Relaxed structures from a DFT study of these cases:
- a regular Si-Si bond with added N near the interface of nitrided SiO2 on Si(001)
- a regular Si-Si bond near the interface of nitrided SiO2 on Si(001)

They can include metastable forms and reference structures, such as a clean host or a free molecule. Learned potentials proposed many of the starting structures, and made any amorphous part.

A periodic cell (H5N10O79Si169, charge -1), relaxed in r2SCAN:
263
Lattice="12.1738 0 0 0 12.1738 0 0.1774 0.0424 29.7856" pbc="T T T"
O 0.747 5.764 0.12
O 4.863 9.845 0.166
O 7.218 2.593 0.312
Si 10.705 11.716 0.342
Si 1.624 0.284 0.375
Si 8.768 3.045 0.566
O 1.288 3.409 0.644
Si 4.035 5.375 0.551
Si 10.769 7.882 0.596
Si 6.364 10.36 0.604
Si 5.785 1.91 0.668
Si 8.492 6.991 0.734
Si 3.417 9.277 0.721
Si 0.074 6.333 1.548
Si 9.792 1.25 1.736
Si 1.415 2.204 1.747
Si 10.943 9.87 1.817
Si 4.853 3.656 1.903
Si 8.611 4.959 1.89
Si 3.756 7.285 1.869
Si 7.347 8.638 1.903
Si 6.105 0.028 1.998
Si 2.421 10.928 1.971
Si 11.646 1.828 3.098
Si 10.562 5.431 3.086
Si 1.837 6.743 3.115
Si 8.027 0.603 3.216
Si 6.737 4.311 3.197
Si 5.555 7.907 3.239
Si 9.162 9.276 3.247
Si 0.596 10.291 3.247
Si 3.08 2.957 3.25
Si 4.244 11.628 3.298
Si 9.852 7.315 4.439
Si 0.031 0.012 4.529
Si 7.373 2.459 4.529
Si 11.053 3.634 4.515
Si 2.425 4.87 4.478
Si 6.142 6.092 4.596
Si 1.248 8.49 4.581
Si 4.894 9.745 4.567
Si 3.695 1.227 4.685
Si 8.572 11.015 4.662
Si 5.567 1.837 5.942
Si 9.204 3.06 5.881
Si 0.658 4.258 5.904
Si 4.264 5.47 5.873
Si 8.022 6.705 5.86
Si 11.596 7.903 5.911
Si 3.081 9.116 5.923
Si 6.716 10.362 5.94
Si 1.831 0.6 5.951
Si 10.425 11.597 5.958
Si 8.593 4.886 7.248
Si 7.371 8.513 7.248
Si 9.794 1.25 7.282
Si 1.25 2.447 7.287
Si 4.9 3.664 7.263
Si 12.209 6.081 7.261
Si 3.685 7.281 7.267
Si 11.014 9.735 7.281
Si 2.461 10.934 7.285
Si 6.128 12.176 7.306
Si 7.974 0.603 8.633
Si 3.081 3.044 8.64
Si 6.739 4.278 8.596
Si 10.4 5.49 8.63
Si 1.858 6.68 8.629
Si 5.532 7.891 8.605
Si 9.179 9.128 8.63
Si 4.285 11.56 8.64
Si 11.607 1.847 8.651
Si 0.659 10.311 8.658
Si 3.665 1.21 9.993
Si 7.35 2.443 9.95
Si 11.014 3.684 9.994
Si 2.476 4.876 10.008
Si 6.132 6.079 9.986
Si 9.782 7.304 10.002
Si 1.251 8.474 10.024
Si 4.896 9.711 9.975
Si 8.57 10.944 9.993
Si 12.221 12.164 9.974
Si 5.516 1.83 11.294
Si 9.178 3.066 11.304
Si 7.956 6.666 11.348
Si 6.722 10.322 11.323
Si 10.416 11.537 11.332
Si 1.845 0.587 11.369
Si 0.659 4.259 11.379
Si 4.299 5.519 11.365
Si 11.597 7.877 11.397
Si 3.079 9.093 11.37
Si 9.828 1.239 12.605
Si 4.937 3.666 12.647
Si 6.091 12.168 12.635
Si 1.264 2.423 12.73
Si 8.569 4.841 12.722
Si 7.311 8.48 12.683
Si 10.998 9.725 12.735
Si 2.415 10.904 12.717
Si 12.192 6.043 12.779
Si 3.702 7.322 12.804
Si 7.978 0.646 13.86
Si 3.155 3.038 14.007
Si 9.138 9.069 14.004
Si 4.255 11.531 14.005
Si 11.599 1.785 14.072
Si 6.717 4.269 14.054
Si 10.381 5.334 14.149
Si 1.834 6.694 14.136
Si 5.555 7.952 14.172
Si 0.621 10.299 14.167
Si 8.519 10.992 15.178
Si 3.716 1.195 15.343
Si 7.326 2.398 15.294
Si 2.507 4.812 15.385
Si 9.775 7.229 15.364
Si 6.159 6.044 15.496
Si 4.975 9.871 15.514
Si 12.18 12.159 15.493
Si 10.948 3.489 15.579
Si 1.212 8.479 15.587
Si 5.718 1.264 16.547
Si 6.643 11.24 16.596
Si 10.146 11.769 16.646
Si 1.833 0.878 16.705
Si 0.838 3.83 16.708
Si 4.174 5.798 16.741
Si 7.915 7.003 16.74
Si 9.091 2.529 16.804
Si 11.41 7.99 16.845
Si 3.228 8.884 16.788
H 10.874 9.367 16.787
O 3.736 7.346 17.019
O 7.281 8.538 17.001
N 9.268 0.916 17.324
O 1.365 2.364 17.25
H 5.568 1.802 17.927
O 0.735 4.829 17.989
O 2.292 12.137 17.984
O 8.729 3.448 18.141
N 10.04 10.951 18.149
N 7.273 10.943 18.222
O 4.248 5.177 18.257
N 3.113 9.527 18.416
O 0.496 10.303 18.392
Si 7.156 9.253 18.488
Si 1.993 10.767 18.801
Si 8.634 11.975 18.788
Si 8.405 6.764 19.038
O 5.689 8.86 19.058
Si 11.2 7.452 19.241
Si 11.256 10.456 19.194
O 8.233 8.382 19.369
O 8.051 1.243 19.509
Si 8.24 2.826 19.575
Si 0.846 5.215 19.551
O 7.11 6.007 19.63
Si 4.179 8.813 19.59
N 9.941 6.228 19.675
O 0.445 6.783 19.696
Si 3.812 5.668 19.752
O 3.759 7.276 19.896
O 6.791 3.438 19.999
O 2.352 5.036 20.103
N 11.019 8.956 20.095
O 11.875 4.367 20.325
O 11.417 11.671 20.291
O 2.014 11.042 20.394
O 8.847 11.323 20.353
Si 6.511 4.892 20.624
Si 10.35 4.843 20.713
N 9.348 3.394 20.805
O 4.917 5.085 20.779
O 4.1 9.658 20.982
Si 10.106 11.73 21.262
Si 2.936 10.579 21.631
Si 10.698 9.036 21.79
O 9.935 0.951 21.999
O 7.354 5.117 21.995
Si 9.331 2.411 22.26
O 10.499 5.393 22.261
O 9.391 8.201 22.262
O 10.401 10.546 22.321
O 3.46 11.943 22.325
O 11.971 8.519 22.663
O 2.16 9.687 22.727
O 7.871 2.221 22.999
O 5.849 0.506 23.09
O 10.368 3.036 23.326
Si 10.985 4.507 23.528
O 5.461 5.563 23.537
Si 7.057 5.694 23.463
Si 4.312 0.319 23.563
O 0.422 4.444 23.612
Si 0.942 9.136 23.616
O 7.44 7.251 23.678
Si 8.762 8.196 23.759
Si 7.001 1.243 23.964
O 2.899 5.238 24.011
O 3.855 1.773 24.16
O 8.408 9.682 24.323
O 7.933 0.106 24.589
O 7.791 4.777 24.58
O 1.419 7.943 24.604
O 0.418 10.335 24.558
Si 1.569 4.642 24.716
Si 4.359 5.438 24.672
H 9.718 7.582 24.674
O 4.17 11.399 24.754
O 10.384 5.043 24.93
O 10.314 11.483 25.079
O 6.197 1.986 25.214
Si 8.759 11.03 25.152
Si 4.636 2.461 25.434
O 4.645 4.083 25.517
O 1.869 3.294 25.553
O 4.474 6.789 25.555
Si 8.993 4.639 25.66
Si 11.684 10.94 25.73
O 1.109 5.663 25.86
O 5.364 9.382 25.91
Si 0.895 7.234 25.959
O 11.498 7.425 26.246
Si 4.366 10.65 26.152
O 9.069 3.139 26.268
Si 5.256 7.859 26.49
O 0.371 12.06 26.509
O 2.981 10.008 26.721
O 8.393 10.782 26.709
O 6.73 7.337 26.815
N 3.776 2.036 26.895
O 8.736 5.65 26.876
O 11.265 9.879 26.872
Si 2.295 2.929 27.074
O 1.696 7.782 27.24
O 9.207 8.204 27.259
Si 10.807 8.412 27.315
O 4.865 11.741 27.262
O 10.805 1.487 27.497
Si 8.148 7.007 27.493
Si 9.403 2.266 27.597
Si 2.861 8.746 27.742
Si 12.253 0.847 27.778
H 7.274 1.348 27.803
O 1.163 2.025 27.754
O 4.296 7.972 27.797
N 8.24 1.052 27.875
Si 4.214 0.842 28.047
O 2.35 4.243 28.05
Si 8.454 11.55 28.128
O 9.545 3.315 28.846
O 11.339 8.124 28.801
O 9.873 11.319 28.903
O 2.955 0.406 28.975
O 5.35 1.482 29.008
O 7.303 10.844 29.023
O 7.932 6.794 29.067
H 5.121 5.61 29.175
O 2.546 9.2 29.248
N 0.219 0.103 29.356
Si 2.094 4.695 29.603

A periodic cell (H5N10O79Si169, charge +1), relaxed in r2SCAN:
263
Lattice="12.1738 0 0 0 12.1738 0 0.1774 0.0424 29.7856" pbc="T T T"
O 0.752 5.769 0.133
O 4.863 9.847 0.175
O 7.219 2.588 0.316
Si 10.7 11.723 0.332
Si 1.615 0.285 0.365
Si 4.039 5.383 0.545
Si 8.768 3.048 0.553
O 1.296 3.412 0.643
Si 10.773 7.881 0.595
Si 6.361 10.366 0.605
Si 5.783 1.911 0.661
Si 8.492 6.995 0.727
Si 3.415 9.278 0.719
Si 0.082 6.341 1.555
Si 9.797 1.261 1.737
Si 1.418 2.21 1.746
Si 10.943 9.876 1.813
Si 4.86 3.668 1.9
Si 8.617 4.964 1.888
Si 3.76 7.288 1.874
Si 7.351 8.644 1.903
Si 6.105 0.036 2.004
Si 2.419 10.937 1.969
Si 11.649 1.843 3.099
Si 10.565 5.441 3.088
Si 1.843 6.757 3.122
Si 8.029 0.617 3.212
Si 3.087 2.973 3.248
Si 6.743 4.323 3.194
Si 5.559 7.92 3.239
Si 9.165 9.286 3.245
Si 0.595 10.306 3.246
Si 4.242 11.641 3.297
Si 9.859 7.327 4.444
Si 0.037 0.03 4.532
Si 7.381 2.476 4.532
Si 11.063 3.65 4.522
Si 2.436 4.886 4.486
Si 6.153 6.107 4.598
Si 1.254 8.507 4.585
Si 4.9 9.76 4.569
Si 3.704 1.249 4.686
Si 8.578 11.03 4.66
Si 1.841 0.625 5.95
Si 5.578 1.859 5.944
Si 9.211 3.079 5.884
Si 0.668 4.279 5.91
Si 4.276 5.491 5.879
Si 8.029 6.722 5.865
Si 11.601 7.922 5.915
Si 3.087 9.137 5.926
Si 6.723 10.382 5.937
Si 10.43 11.615 5.957
Si 7.38 8.537 7.25
Si 6.141 0.025 7.307
Si 9.805 1.27 7.285
Si 1.266 2.469 7.294
Si 4.919 3.689 7.272
Si 8.603 4.906 7.257
Si 0.047 6.103 7.269
Si 3.695 7.305 7.276
Si 11.021 9.757 7.283
Si 2.475 10.962 7.283
Si 7.985 0.629 8.635
Si 3.1 3.071 8.645
Si 6.752 4.309 8.613
Si 10.407 5.514 8.638
Si 1.866 6.711 8.636
Si 5.545 7.919 8.609
Si 9.186 9.156 8.632
Si 0.673 10.349 8.649
Si 4.303 11.584 8.642
Si 11.62 1.872 8.653
Si 0.061 0.018 9.976
Si 3.686 1.231 9.996
Si 7.367 2.468 9.959
Si 11.026 3.706 9.997
Si 2.496 4.902 10.011
Si 6.146 6.12 10.003
Si 9.788 7.336 10.001
Si 1.269 8.524 10.015
Si 4.915 9.741 9.983
Si 8.583 10.976 9.998
Si 5.537 1.854 11.309
Si 9.188 3.098 11.318
Si 6.747 10.356 11.34
Si 10.43 11.578 11.339
Si 1.866 0.61 11.37
Si 0.673 4.283 11.375
Si 4.307 5.554 11.38
Si 7.965 6.719 11.367
Si 11.606 7.942 11.369
Si 3.103 9.122 11.369
Si 9.842 1.272 12.622
Si 4.95 3.686 12.647
Si 1.278 2.442 12.727
Si 8.573 4.885 12.718
Si 12.235 6.118 12.714
Si 7.33 8.538 12.724
Si 11.002 9.768 12.739
Si 2.448 10.933 12.716
Si 6.102 12.19 12.661
Si 3.713 7.36 12.818
Si 8.005 0.687 13.912
Si 3.166 3.048 14.018
Si 4.276 11.556 14.042
Si 11.608 1.825 14.103
Si 6.72 4.3 14.064
Si 10.419 5.473 14.06
Si 1.833 6.728 14.135
Si 9.161 9.147 14.063
Si 0.652 10.31 14.144
Si 5.563 7.987 14.194
Si 7.329 2.432 15.314
Si 8.492 11.057 15.273
Si 3.746 1.224 15.376
Si 11.039 3.685 15.45
Si 2.528 4.84 15.361
Si 9.789 7.284 15.376
Si 6.153 6.064 15.498
Si 12.22 12.151 15.463
Si 1.19 8.504 15.594
Si 4.955 9.882 15.557
Si 5.747 1.295 16.628
Si 1.836 0.89 16.734
Si 9.225 2.803 16.705
Si 0.869 3.877 16.706
Si 4.166 5.816 16.745
Si 7.929 6.97 16.732
Si 6.614 11.223 16.71
Si 10.195 11.89 16.72
N 9.824 1.301 16.849
Si 3.186 8.888 16.814
Si 11.398 8.031 16.889
H 10.835 9.404 16.897
O 3.706 7.354 17.033
O 7.266 8.494 17.017
O 1.333 2.382 17.223
H 5.563 1.86 17.991
O 0.753 4.873 17.979
O 2.284 12.14 18.009
O 8.775 3.483 18.147
O 4.222 5.16 18.238
N 9.94 11.127 18.262
N 3.016 9.491 18.45
O 0.41 10.408 18.419
N 7.172 10.811 18.363
Si 7.047 9.096 18.529
Si 1.942 10.777 18.835
Si 8.397 6.654 19.03
O 5.568 8.718 19.023
Si 8.486 11.669 19.094
O 8.236 1.116 19.253
Si 11.187 7.428 19.268
Si 11.197 10.489 19.261
O 8.124 8.252 19.423
Si 8.325 2.723 19.526
O 7.141 5.787 19.543
Si 0.844 5.196 19.563
Si 4.075 8.738 19.619
N 9.943 6.178 19.67
O 0.429 6.761 19.742
Si 3.803 5.592 19.758
O 3.695 7.196 19.949
O 6.846 3.235 20
O 2.343 4.962 20.106
N 10.972 8.955 20.105
O 11.875 4.309 20.286
O 1.965 11.03 20.427
O 11.314 11.665 20.391
Si 6.53 4.719 20.588
O 8.729 11.177 20.626
Si 10.357 4.772 20.701
O 4.936 4.944 20.713
N 9.381 3.287 20.794
O 4.053 9.626 20.978
Si 10.07 11.658 21.437
Si 2.919 10.575 21.652
Si 10.728 8.975 21.837
O 7.342 5.019 21.96
O 9.843 0.887 22.108
O 10.492 5.332 22.236
Si 9.307 2.386 22.312
O 9.421 8.148 22.293
O 3.473 11.941 22.306
O 10.46 10.47 22.437
O 12.034 8.45 22.638
O 2.165 9.697 22.766
O 7.841 2.231 23.028
O 5.843 0.498 23.094
O 10.371 3.008 23.342
Si 7.033 5.651 23.414
Si 10.986 4.484 23.531
O 5.438 5.514 23.486
Si 4.303 0.317 23.565
O 0.42 4.429 23.605
O 7.399 7.221 23.583
Si 0.958 9.1 23.639
Si 8.719 8.155 23.764
Si 6.984 1.227 23.989
O 2.887 5.24 24.017
O 3.85 1.772 24.156
O 8.381 9.651 24.315
O 7.926 0.081 24.581
O 7.783 4.78 24.557
O 1.452 7.914 24.617
O 0.381 10.276 24.574
Si 1.561 4.633 24.719
Si 4.359 5.427 24.654
H 9.62 7.518 24.718
O 4.143 11.395 24.749
O 10.371 5.042 24.914
O 10.293 11.445 25.088
O 6.184 1.96 25.238
Si 8.735 10.997 25.158
Si 4.624 2.457 25.438
O 4.647 4.078 25.507
O 4.508 6.784 25.52
O 1.868 3.285 25.551
Si 8.978 4.642 25.647
Si 11.668 10.919 25.744
O 1.075 5.642 25.863
O 5.355 9.385 25.895
Si 0.897 7.217 25.969
Si 4.35 10.645 26.147
O 11.5 7.452 26.227
O 9.057 3.14 26.252
Si 5.261 7.86 26.472
O 0.359 12.059 26.491
O 2.969 9.992 26.718
O 8.366 10.761 26.714
O 6.741 7.356 26.803
N 3.768 2.036 26.898
O 8.726 5.65 26.864
O 11.263 9.89 26.918
Si 2.288 2.928 27.074
O 1.699 7.754 27.253
O 9.216 8.2 27.274
Si 10.814 8.41 27.325
O 4.85 11.736 27.256
O 10.797 1.488 27.487
Si 8.149 7.008 27.49
Si 9.394 2.267 27.58
H 7.265 1.341 27.735
Si 2.863 8.729 27.738
Si 12.245 0.847 27.762
N 8.23 1.051 27.847
O 1.156 2.023 27.753
O 4.299 7.959 27.779
Si 4.207 0.839 28.044
O 2.343 4.245 28.047
Si 8.44 11.553 28.121
O 9.536 3.314 28.832
O 11.355 8.095 28.804
O 9.856 11.334 28.906
O 2.949 0.404 28.975
O 5.343 1.477 29.01
O 7.292 10.858 29.028
O 7.93 6.788 29.066
H 5.132 5.626 29.177
O 2.553 9.187 29.245
N 0.212 0.104 29.349
Si 2.096 4.7 29.598

A periodic cell (H5N10O79Si169, charge +1), relaxed in r2SCAN:
263
Lattice="12.1738 0 0 0 12.1738 0 0.1774 0.0424 29.7856" pbc="T T T"
O 0.745 5.763 0.124
O 4.86 9.837 0.168
O 7.218 2.584 0.316
Si 10.7 11.706 0.333
Si 1.618 0.28 0.367
Si 8.769 3.035 0.565
Si 4.032 5.367 0.552
Si 10.759 7.871 0.594
Si 6.359 10.352 0.605
Si 5.783 1.907 0.668
O 1.28 3.409 0.657
Si 8.48 6.989 0.74
Si 3.411 9.273 0.719
Si 0.072 6.329 1.549
Si 9.794 1.241 1.737
Si 1.412 2.196 1.749
Si 10.945 9.861 1.812
Si 4.852 3.65 1.908
Si 8.609 4.952 1.888
Si 3.753 7.279 1.867
Si 7.345 8.637 1.913
Si 6.105 0.023 1.998
Si 2.422 10.928 1.972
Si 11.646 1.818 3.104
Si 10.561 5.423 3.085
Si 1.839 6.735 3.117
Si 8.028 0.596 3.217
Si 6.738 4.305 3.199
Si 5.552 7.901 3.241
Si 9.168 9.27 3.247
Si 0.6 10.283 3.247
Si 3.079 2.948 3.257
Si 4.247 11.625 3.302
Si 9.856 7.308 4.438
Si 7.378 2.454 4.532
Si 11.054 3.628 4.517
Si 2.429 4.864 4.484
Si 0.038 12.176 4.534
Si 6.145 6.088 4.598
Si 1.255 8.483 4.583
Si 4.9 9.741 4.57
Si 3.701 1.222 4.696
Si 8.583 11.008 4.661
Si 9.208 3.054 5.887
Si 0.66 4.252 5.908
Si 4.27 5.466 5.881
Si 8.029 6.697 5.861
Si 11.6 7.894 5.91
Si 3.09 9.108 5.927
Si 6.731 10.351 5.936
Si 1.837 0.587 5.962
Si 5.577 1.838 5.952
Si 10.433 11.586 5.964
Si 9.806 1.242 7.284
Si 1.26 2.442 7.29
Si 4.918 3.67 7.277
Si 8.6 4.883 7.256
Si 12.213 6.077 7.266
Si 3.697 7.279 7.279
Si 7.384 8.504 7.251
Si 11.022 9.721 7.286
Si 2.469 10.916 7.298
Si 6.148 12.166 7.299
Si 7.988 0.596 8.634
Si 3.092 3.044 8.641
Si 6.756 4.289 8.622
Si 10.406 5.485 8.641
Si 1.859 6.685 8.632
Si 5.554 7.884 8.616
Si 9.19 9.112 8.637
Si 4.313 11.539 8.629
Si 11.619 1.836 8.654
Si 0.662 10.287 8.675
Si 3.702 1.195 9.961
Si 7.371 2.438 9.954
Si 11.029 3.675 9.995
Si 2.489 4.888 10.001
Si 6.16 6.096 10.029
Si 9.789 7.294 10.026
Si 4.918 9.7 9.983
Si 8.583 10.932 9.99
Si 0.063 12.15 9.976
Si 1.246 8.452 10.062
Si 1.902 0.553 11.328
Si 5.531 1.829 11.284
Si 9.196 3.062 11.312
Si 6.746 10.318 11.334
Si 10.428 11.515 11.329
Si 0.678 4.255 11.369
Si 4.299 5.539 11.37
Si 7.983 6.7 11.418
Si 3.1 9.076 11.373
Si 11.581 7.84 11.453
Si 9.861 1.226 12.597
Si 1.369 2.41 12.649
Si 4.931 3.671 12.618
Si 6.103 12.169 12.628
Si 2.461 10.893 12.71
Si 8.583 4.824 12.755
Si 12.185 5.971 12.84
Si 3.698 7.323 12.834
Si 7.347 8.536 12.768
Si 11.005 9.723 12.766
Si 7.99 0.666 13.849
Si 11.758 1.677 13.933
Si 3.186 3.039 14.009
Si 6.67 4.331 14.03
Si 4.293 11.519 14.02
Si 9.175 9.154 14.125
Si 0.677 10.254 14.144
Si 1.822 6.67 14.171
Si 5.555 7.971 14.206
Si 10.354 5.228 14.255
Si 7.189 2.406 15.217
Si 3.769 1.197 15.332
Si 8.58 11.17 15.321
Si 2.515 4.79 15.401
Si 9.78 7.212 15.41
Si 6.141 6.061 15.522
Si 0.174 12.125 15.455
Si 11.142 3.135 15.623
Si 1.197 8.468 15.605
Si 4.968 9.873 15.565
Si 10.307 0.032 16.59
Si 5.712 1.259 16.632
N 10.2 1.855 16.626
Si 1.95 0.876 16.747
Si 8.839 2.821 16.74
Si 6.65 11.232 16.675
Si 0.918 3.784 16.788
Si 4.16 5.787 16.769
Si 7.913 6.981 16.766
Si 3.194 8.866 16.824
Si 11.373 8.064 16.876
H 10.787 9.436 16.885
O 3.709 7.331 17.046
O 7.28 8.522 17.027
O 1.497 2.344 17.345
H 5.553 1.89 17.969
O 0.721 4.832 18.011
O 2.418 12.11 18
O 8.614 3.598 18.143
N 10.04 11.466 18.169
O 4.231 5.156 18.276
N 7.244 10.852 18.332
O 0.442 10.501 18.352
Si 7.066 9.149 18.53
N 3.009 9.462 18.459
Si 1.979 10.781 18.826
O 5.579 8.8 19.014
Si 8.531 11.779 19.005
O 8.246 1.237 19.085
Si 8.373 6.697 19.067
Si 11.175 7.509 19.229
Si 11.229 10.641 19.177
O 8.113 8.297 19.447
Si 8.275 2.81 19.558
Si 0.825 5.251 19.574
O 7.137 5.814 19.611
Si 4.094 8.764 19.628
N 9.936 6.252 19.686
O 0.415 6.825 19.698
Si 3.801 5.616 19.784
O 3.747 7.22 19.966
N 10.949 9.08 20.01
O 6.799 3.257 20.063
O 2.324 5.03 20.121
O 11.864 4.395 20.344
O 1.965 11.024 20.419
O 11.382 11.755 20.363
O 8.79 11.314 20.533
Si 6.504 4.753 20.652
Si 10.345 4.864 20.73
N 9.361 3.366 20.785
O 4.912 4.967 20.766
O 4.068 9.655 20.983
Si 10.121 11.758 21.385
Si 2.918 10.587 21.655
Si 10.712 9.073 21.755
O 7.334 5.023 22.013
O 9.879 0.98 22.06
O 9.404 8.244 22.212
Si 9.297 2.452 22.311
O 10.45 5.403 22.274
O 3.46 11.96 22.306
O 10.453 10.558 22.383
O 12.021 8.527 22.539
O 2.171 9.701 22.765
O 7.833 2.251 23.006
O 5.837 0.522 23.076
O 10.35 3.072 23.344
O 5.448 5.596 23.52
Si 7.047 5.677 23.463
Si 4.301 0.331 23.562
O 0.397 4.486 23.623
Si 10.964 4.545 23.561
O 7.478 7.229 23.605
Si 0.927 9.117 23.598
Si 8.773 8.205 23.72
Si 6.978 1.247 23.978
O 2.885 5.243 24
O 3.844 1.784 24.154
O 8.397 9.682 24.293
O 0.357 10.29 24.539
O 7.928 0.106 24.561
O 7.766 4.776 24.598
H 9.751 7.602 24.619
O 1.368 7.903 24.566
Si 1.562 4.654 24.724
Si 4.346 5.451 24.662
O 4.163 11.402 24.739
O 10.348 5.073 24.95
Si 8.738 11.024 25.149
O 10.292 11.48 25.076
O 6.18 1.98 25.224
Si 4.619 2.471 25.436
O 1.859 3.298 25.546
O 4.645 4.092 25.494
O 4.452 6.801 25.543
Si 8.964 4.639 25.687
Si 11.657 10.921 25.729
O 1.114 5.665 25.881
O 5.35 9.388 25.903
Si 0.872 7.234 25.957
Si 4.358 10.661 26.147
O 11.473 7.415 26.237
O 9.064 3.132 26.267
Si 5.233 7.867 26.487
O 0.361 12.036 26.494
O 2.97 10.03 26.718
O 8.365 10.776 26.7
O 6.705 7.333 26.807
N 3.765 2.046 26.893
O 8.695 5.635 26.908
O 11.232 9.868 26.872
Si 2.277 2.928 27.071
O 1.667 7.824 27.218
O 9.181 8.191 27.24
O 4.862 11.756 27.248
Si 10.781 8.397 27.311
O 10.795 1.465 27.48
Si 8.116 7.008 27.503
Si 9.398 2.252 27.596
O 1.149 2.011 27.735
Si 2.842 8.766 27.737
Si 12.244 0.829 27.764
H 7.264 1.344 27.813
O 4.269 7.979 27.788
N 8.23 1.043 27.87
Si 4.208 0.85 28.045
O 2.33 4.235 28.052
Si 8.441 11.542 28.125
O 9.549 3.298 28.845
O 11.312 8.103 28.796
O 9.863 11.311 28.899
O 2.95 0.408 28.97
O 5.344 1.487 29.008
O 7.295 10.834 29.023
O 7.902 6.819 29.079
H 5.12 5.601 29.178
O 2.535 9.207 29.248
N 0.214 0.092 29.347
Si 2.087 4.689 29.606
